Relaxed structures: amorphous Ge40Ga14S46

A learned potential made each cell by melting and quenching, and set its density. DFT then relaxed only the atoms.

A cell of the glass (Ga12Ge33S38), relaxed in r2SCAN-D3:
83
Lattice="12.5551 0 0 0 12.5551 0 0 0 12.5551" pbc="T T T"
S 10.009 4.04 0.027
S 6.183 2.283 0.338
S 12.08 6.856 0.434
Ga 0.556 2.548 0.529
Ga 0.223 11.537 0.803
Ga 6.532 12.518 0.778
Ge 6.946 4.566 0.948
S 2.734 1.837 1.024
Ge 4.376 5.215 1.05
S 8.636 11.753 0.979
Ge 3.587 7.632 1.143
S 2.338 10.964 1.179
S 11.745 1.03 1.41
Ge 9.636 2.313 1.564
S 5.436 8.765 1.765
S 0.574 4.166 2.184
S 11.573 10.102 2.192
Ge 2.894 3.681 2.432
Ge 12.257 7.839 2.417
S 5.323 12.301 2.746
S 8.856 7.182 2.761
S 2.039 7.363 2.88
Ge 10.9 3.915 3.174
Ga 5.194 10.172 3.512
Ge 10.67 6.392 3.91
S 9.972 0.113 4.221
Ga 11.895 11.51 4.179
S 5.226 6.613 4.295
S 1.177 0.311 4.376
S 7.338 3.91 4.351
Ga 7.428 7.533 4.444
Ge 3.798 3.052 4.655
Ga 3.205 7.69 4.887
S 3.296 9.98 4.868
Ge 4.602 0.592 4.975
Ge 10.52 2.193 4.979
S 6.935 9.701 5.083
Ga 5.433 4.63 5.458
S 12.071 9.734 5.557
S 6.947 0.717 5.783
Ge 0.122 1.584 5.895
Ge 8.26 2.653 5.935
Ge 1.995 3.082 6.249
S 8.512 6.684 6.277
S 2.148 6.448 6.413
Ge 10.963 6.839 6.503
Ga 3.897 10.353 7.122
S 11.079 4.561 7.17
Ge 6.082 9.165 7.247
Ge 12.482 10.613 7.541
Ga 6.41 0.108 7.924
Ge 5.753 4.949 7.872
S 4.144 12.484 7.858
Ge 12.444 0.483 8.037
S 10.195 0.637 8.056
Ge 7.153 7.002 8.064
Ge 7.738 3.534 8.179
S 2.583 3.203 8.321
S 1.968 9.755 8.305
Ga 1.989 7.422 8.449
S 7.407 10.638 8.395
S 10.811 9.663 8.665
Ge 9.725 4.751 8.985
S 7.271 1.631 9.458
S 0.224 6.701 9.636
Ge 1.601 1.486 9.688
S 3.857 7.562 9.867
Ga 4.907 5.456 10.087
Ge 9.455 0.819 10.163
Ge 8.673 6.898 10.161
Ge 10.429 3.096 10.654
Ge 6.965 9.847 10.695
S 0.183 3.084 10.865
Ge 11.185 9.982 10.871
S 0.025 11.73 11.085
S 6.882 5.678 11.304
Ge 0.328 8.139 11.343
Ge 8.969 11.164 11.406
Ge 2.97 11.346 11.473
S 5.543 11.569 11.456
Ge 4.166 2.092 11.624
S 3.517 4.427 11.58
Ge 2.764 8.822 11.632

A cell of the glass (Ga12Ge33S38), relaxed in r2SCAN-D3:
83
Lattice="12.5551 0 0 0 12.5551 0 0 0 12.5551" pbc="T T T"
Ge 12.103 6.541 0.017
Ge 11.462 11.467 0.084
Ga 3.948 6.063 0.277
Ga 8.086 11.012 0.333
S 11.38 3.032 0.434
S 9.686 7.249 0.367
S 8.438 0.805 0.679
S 7.729 4.221 0.791
Ge 2.019 9.048 0.793
S 4.994 1.699 0.937
Ge 6.336 6.039 0.857
S 2.37 11.349 0.893
Ge 10.662 1.012 1.131
Ge 4.821 11.859 1.509
Ga 7.041 2.323 1.738
S 2.134 5.787 1.713
S 11.759 10.283 2.009
Ga 10.152 8.687 2.057
S 8.082 9.83 2.328
Ge 1.948 7.676 2.875
Ge 12.23 4.392 3.01
S 0.805 1.978 3.081
Ge 6.072 6.385 3.359
Ga 11.199 1.133 3.497
S 10.669 7.045 3.573
S 4.085 7.717 3.787
S 4.597 4.503 3.87
S 7.359 2.01 4.006
Ge 8.398 4.205 4.197
S 10.521 3.266 4.345
Ge 8.02 11.122 4.418
S 3.962 0.668 4.456
Ge 4.336 9.973 4.472
Ge 0.005 7.597 4.719
Ga 5.238 2.482 4.762
Ga 1.807 1.188 4.94
S 0.647 5.371 5.029
S 6.544 9.509 5.346
S 9.989 10.118 5.356
Ga 11.087 12.148 5.365
Ge 7.535 7.264 5.497
S 0.818 11.643 5.651
Ge 3.824 5.132 6.104
S 1.276 2.601 6.674
S 8.364 4.187 6.692
S 5.608 6.601 6.731
S 3.492 9.541 6.74
S 4.887 2.962 6.996
Ga 12.495 4.584 7.107
Ge 12.237 8.27 7.191
Ge 10.31 0.742 7.431
Ge 1.337 10.107 7.424
Ge 10.307 3.239 7.546
Ge 5.259 11.005 7.618
Ge 10.118 9.655 7.836
S 8.691 7.712 7.931
S 8.252 0.17 8.241
Ge 6.66 3.678 8.204
Ga 1.143 1.11 8.394
Ge 3.378 0.007 8.636
Ge 0.591 6.407 8.703
Ge 5.752 5.884 8.894
S 11.82 12.513 8.947
Ge 3.194 6.209 9.269
S 5.686 9.36 9.442
Ge 7.618 1.838 9.619
Ge 7.324 7.593 9.738
Ge 2.216 10.712 9.727
S 9.43 3.33 9.761
S 0.949 2.868 9.927
Ge 3.582 8.6 10.106
S 3.941 1.548 10.278
S 11.503 5.781 10.385
Ga 11.503 3.498 10.821
S 2.914 5.043 11.148
Ga 5.884 1.033 11.391
S 9.769 10.653 11.436
Ge 1.112 12.035 11.544
S 0.607 8.498 11.711
Ge 2.03 1.949 11.829
S 5.964 11.352 11.991
Ge 7.564 8.024 12.323
S 4.051 8.442 12.413

A cell of the glass (Ga10Ge31S36), relaxed in r2SCAN-D3:
77
Lattice="12.2524 0 0 0 12.2524 0 0 0 12.2524" pbc="T T T"
S 11.991 8.788 0.223
S 11.543 4.702 0.408
Ge 1.342 10.557 0.658
S 4.885 11.643 0.659
Ge 4.699 9.259 0.751
Ge 9.8 8.323 0.884
S 4.483 4.66 1.107
Ga 9.957 3.327 1.186
S 7.841 4.323 1.281
Ge 5.974 2.934 1.391
Ge 2.394 4.373 2.196
S 2.263 7.064 2.212
S 6.539 7.445 2.555
Ge 1.9 9.273 2.831
Ge 5.196 11.799 2.912
S 10.827 11.155 3.057
S 10.133 2.431 3.23
Ga 7.766 5.683 3.203
S 7.466 11.465 3.228
Ge 9.902 8.344 3.417
S 9.966 6.022 3.45
S 1.459 0.883 3.701
Ge 5.441 2 3.709
Ge 4.044 9.866 3.94
Ga 11.535 0.773 4.034
S 3.689 3.612 4.145
Ge 11.996 9.53 4.142
Ge 5.846 8.27 4.562
Ge 7.921 9.706 4.58
Ga 1.831 2.605 5.012
S 0.396 4.396 4.992
S 6.75 4.858 5.024
Ge 10.232 3.822 5.169
Ge 7.42 2.666 5.371
S 2.226 7.303 5.663
S 3.387 10.779 5.948
S 10.631 1.327 6.14
Ge 4.658 6.468 6.122
S 11.073 7.156 6.477
Ga 11.505 9.49 6.574
Ge 9.066 10.294 6.813
Ge 5.179 0.116 7.019
Ge 0.819 5.839 6.997
Ga 2.705 8.977 7.12
S 1.971 2.266 7.286
S 6.482 2.451 7.583
S 7.947 8.385 7.677
Ga 12.032 1.869 7.791
S 8.693 4.869 7.98
Ge 6.181 4.676 8.175
Ga 9.658 6.929 8.242
S 4.391 7.909 8.296
S 0.846 9.503 8.305
Ge 3.117 0.592 8.454
Ge 8.438 11.701 8.901
Ga 6.199 9.028 9.125
S 6.105 11.321 9.081
S 11.61 3.622 9.324
S 11.841 0.28 9.384
S 3.088 4.264 9.707
Ge 1.514 11.295 9.799
Ge 9.335 4.064 9.985
S 10.999 7.116 9.972
Ge 8.35 1.746 10.236
S 9.41 10.291 10.325
Ge 3.467 2.169 10.375
S 6.366 4.453 10.579
Ga 12.079 2.038 10.967
Ge 4.303 5.639 11.105
Ge 5.944 2.246 11.25
S 6.459 8.469 11.318
Ge 9.954 6.041 11.648
S 2.802 9.109 11.601
S 1.847 1.854 12.012
S 10.027 1.458 12.053
Ge 1.569 7.116 12.237
Ge 8.111 10.02 12.18

A cell of the glass (Ga12Ge33S38), relaxed in r2SCAN-D3:
83
Lattice="12.5551 0 0 0 12.5551 0 0 0 12.5551" pbc="T T T"
S 10.043 9.447 0.006
S 8.01 6.635 0.104
Ge 10.492 6.729 0.122
S 1.3 3.467 0.325
Ga 11.623 2.795 0.431
Ge 1.107 5.785 0.742
S 4.752 11.238 0.765
Ge 0.82 11.735 0.839
S 4.833 5.432 0.865
Ge 6.53 10.003 1.504
S 1.786 9.729 1.569
Ge 7.511 1.774 1.866
Ge 6.72 6.131 2.008
Ga 9.892 10.191 2.148
Ge 11.73 6.179 2.162
Ga 3.093 5.745 2.336
S 7.967 11.478 2.342
S 2.01 0.566 2.587
Ga 1.322 2.783 2.553
S 11.54 2.452 2.747
S 11.709 11.525 2.682
Ga 4.172 12.4 2.72
Ge 7.881 4.146 2.943
S 5.449 1.698 3.131
Ge 5.799 8.195 3.143
Ga 10.323 4.486 3.189
Ge 0.721 10.008 3.496
S 3.608 7.592 3.711
Ge 11.924 7.923 3.823
S 2.415 4.196 3.851
S 9.836 8.715 3.858
S 4.37 10.835 4.346
S 6.954 8.326 5.024
Ge 6.188 1.473 5.37
Ge 7.174 3.783 5.377
Ge 2.31 10.971 5.43
S 10.745 4.711 5.515
Ge 7.512 11.877 5.532
Ge 11.477 0.05 5.852
Ge 11.611 6.756 6.016
Ge 3.486 7.1 6.103
S 4.129 1.728 6.338
S 5.658 5.104 6.346
S 0.56 1.793 6.396
S 1.864 8.959 6.637
Ge 5.519 8.575 6.746
S 9.21 0.673 6.821
Ge 2.017 3.885 7.084
Ge 9.054 4.078 7.089
Ge 3.613 12.285 7.217
Ge 5.821 11.052 7.29
S 0.601 5.888 7.449
S 8.913 9.546 7.464
Ga 10.336 7.869 7.787
S 11.945 11.605 7.987
Ga 9.705 11.474 8.241
Ge 4.866 3.96 8.325
S 8.856 6.116 8.397
Ga 6.746 7.295 8.467
Ge 0.179 1.349 8.638
S 6.742 2.688 8.841
Ge 10.523 2.79 8.786
Ga 1.503 8.941 8.941
Ge 2.299 0.059 9.317
Ge 12.153 4.728 9.29
S 1.494 3.488 9.419
S 11.84 8.463 9.514
Ge 6.493 11.339 9.732
S 5.569 5.916 9.906
S 2.264 7.032 10.033
S 8.707 12.008 10.212
S 6.743 9.087 10.311
S 2.291 10.579 10.257
S 3.457 1.237 10.799
Ge 9.301 1.78 10.765
Ge 12.537 6.598 10.935
Ge 7.368 3.472 10.988
Ge 4.395 7.348 11.345
Ga 5.291 0.1 11.487
S 11.155 0.936 11.787
S 10.255 4.335 12.189
Ga 7.843 8.916 12.316
S 6.098 2.049 12.486

A cell of the glass (Ga12Ge33S38), relaxed in r2SCAN-D3:
83
Lattice="12.5551 0 0 0 12.5551 0 0 0 12.5551" pbc="T T T"
S 1.963 1.863 0.041
Ge 10.895 10.122 0.024
Ge 3.792 0.438 0.095
S 10.627 1.485 0.111
Ga 1.885 4.318 0.083
Ge 10.094 3.77 0.186
S 6.054 10.456 0.199
Ga 0.126 0.485 0.494
Ge 12.215 5.041 0.824
Ge 7.707 3.291 1.147
S 2.938 11.091 1.113
Ge 12.375 7.616 1.353
Ge 7.104 12.175 1.369
Ge 3.278 7.73 1.592
S 3.355 5.213 1.701
S 5.04 1.098 1.853
Ge 0.149 0.062 2.867
S 0.102 4.23 3.025
S 1.387 7.732 3.206
S 9.469 10.427 3.152
Ga 1.868 5.537 3.429
Ge 2.109 11.189 3.368
S 9.593 6.83 3.58
S 5.692 10.335 3.588
Ge 7.902 5.313 3.746
Ge 3.793 0.63 3.834
Ge 1.147 2.131 3.833
S 9.004 1.081 4.13
Ge 10.668 12.026 4.14
S 5.849 6.609 4.246
Ge 10.133 3.223 4.439
Ga 9.401 8.754 4.674
S 5.547 3.112 4.781
Ge 5.566 11.976 5.108
Ga 5.778 8.717 5.163
S 2.599 4.807 5.45
Ga 4.881 5.046 5.641
S 12.185 2.385 5.664
S 11.407 9.164 5.801
Ge 7.636 0.488 5.902
S 8.72 4.273 6.027
S 7.759 9.152 6.259
S 3.858 8.952 6.435
Ga 7.017 2.733 6.501
Ge 10.888 11.288 6.526
S 2.824 1.232 6.811
S 12.145 5.738 6.92
Ge 4.215 11.175 7.091
Ga 0.623 1.278 7.435
Ge 1.803 5.751 7.439
Ga 11.794 7.815 7.675
S 0.122 11.696 7.72
Ge 8.738 11.83 7.751
S 5.07 5.425 7.856
Ge 7.687 7.352 8.142
Ge 10.689 3.418 8.297
Ge 5.913 3.41 8.62
Ge 2.964 7.778 8.636
Ge 6.285 11.153 8.642
Ge 3.881 1.921 8.678
S 9.878 8.374 8.83
S 9.342 1.318 8.9
S 0.878 8.716 8.876
Ge 2.236 3.756 8.962
S 0.274 2.565 9.341
S 6.418 8.975 9.51
S 3.088 10.701 9.967
Ge 4.552 12.404 10.223
Ge 9.949 4.629 10.451
Ge 7.83 5.987 10.578
S 3.082 4.929 10.787
S 11.698 6.089 10.765
S 9.324 10.998 10.892
Ge 10.701 8.097 10.957
Ga 9.163 0.717 11.064
Ge 5.179 3.366 11.181
Ga 7.574 9.596 11.418
S 0.019 11.377 11.44
Ga 1.929 10.157 11.824
S 7.27 1.423 12.062
S 8.699 7.637 12.09
S 6.591 4.921 12.272
S 1.703 7.918 12.303

A cell of the glass (Ga10Ge32S36), relaxed in r2SCAN-D3:
78
Lattice="12.3039 0 0 0 12.3039 0 0 0 12.3039" pbc="T T T"
S 0.095 2.747 0.029
Ga 0.248 0.415 0.123
Ga 4.785 3.51 0.059
S 1.489 8.913 0.499
S 6.113 5.437 0.587
Ge 5.542 1.224 0.69
S 9.229 3.621 0.72
Ge 4.49 7.162 0.672
Ge 3.893 11.517 0.766
Ge 12.216 5.735 1.365
Ga 8.549 1.534 1.474
S 1.949 0.488 1.65
Ge 2.393 6.087 1.578
S 3.118 3.823 1.739
Ge 11.855 9.406 1.727
S 7.887 9.416 1.9
Ge 11.369 3.427 2.054
Ga 5.732 8.652 2.21
S 10.21 0.3 2.461
S 6.611 1.708 2.66
S 11.426 7.324 2.718
S 4.765 10.694 2.77
Ge 7.1 11.381 3.496
S 0.759 10.186 3.742
Ga 1.451 0.106 3.855
Ga 3.196 3.436 4.041
Ge 2.346 6.586 3.979
S 3.428 1.14 4.446
S 6.07 7.884 4.355
S 5.312 4.128 4.644
Ge 8.649 7.598 4.565
S 1.429 4.639 4.716
Ge 10.199 0.514 4.764
Ga 4.554 6.323 4.856
S 12.288 1.497 5.035
Ge 1.239 8.404 5.254
S 8.415 9.778 5.389
Ge 8.47 2.3 5.522
Ge 6.008 11.598 6.005
Ge 11.115 7.958 6.1
Ge 10.399 10.659 6.133
S 2.995 9.358 6.286
Ge 3.824 0.36 6.641
S 7.822 6.356 6.666
S 10.106 3.428 6.86
Ge 5.826 4.147 7.011
Ge 1.787 11.164 7.12
S 7.438 0.805 7.159
S 4.383 6.163 7.178
Ga 12.155 2.471 7.293
Ge 6.096 7.603 7.659
S 4.375 2.16 7.943
Ga 9.453 5.438 8.025
Ge 5.949 10.12 8.022
S 11.267 6.767 8.062
Ge 9.143 11.801 8.061
S 1.213 3.97 8.197
S 12.091 0.693 8.766
S 8.045 10.042 8.948
Ge 2.654 2.714 9.344
S 2.497 10.988 9.424
S 8.258 4.385 9.7
S 2.257 7.456 9.705
S 5.937 7.07 9.889
S 11.582 9.889 10.046
Ge 10.072 0.838 10.057
Ge 4.741 10.685 10.194
Ge 1.577 0.621 10.255
S 3.654 4.275 10.557
Ge 4.118 8.261 10.761
Ge 0.481 8.14 10.915
Ge 10.45 3.47 10.965
Ga 7.586 5.991 11.145
Ge 11.217 6.164 11.417
S 9.312 7.381 11.517
Ge 10.72 11.168 11.714
S 7.542 0.476 11.952
Ge 8.18 10.281 11.956
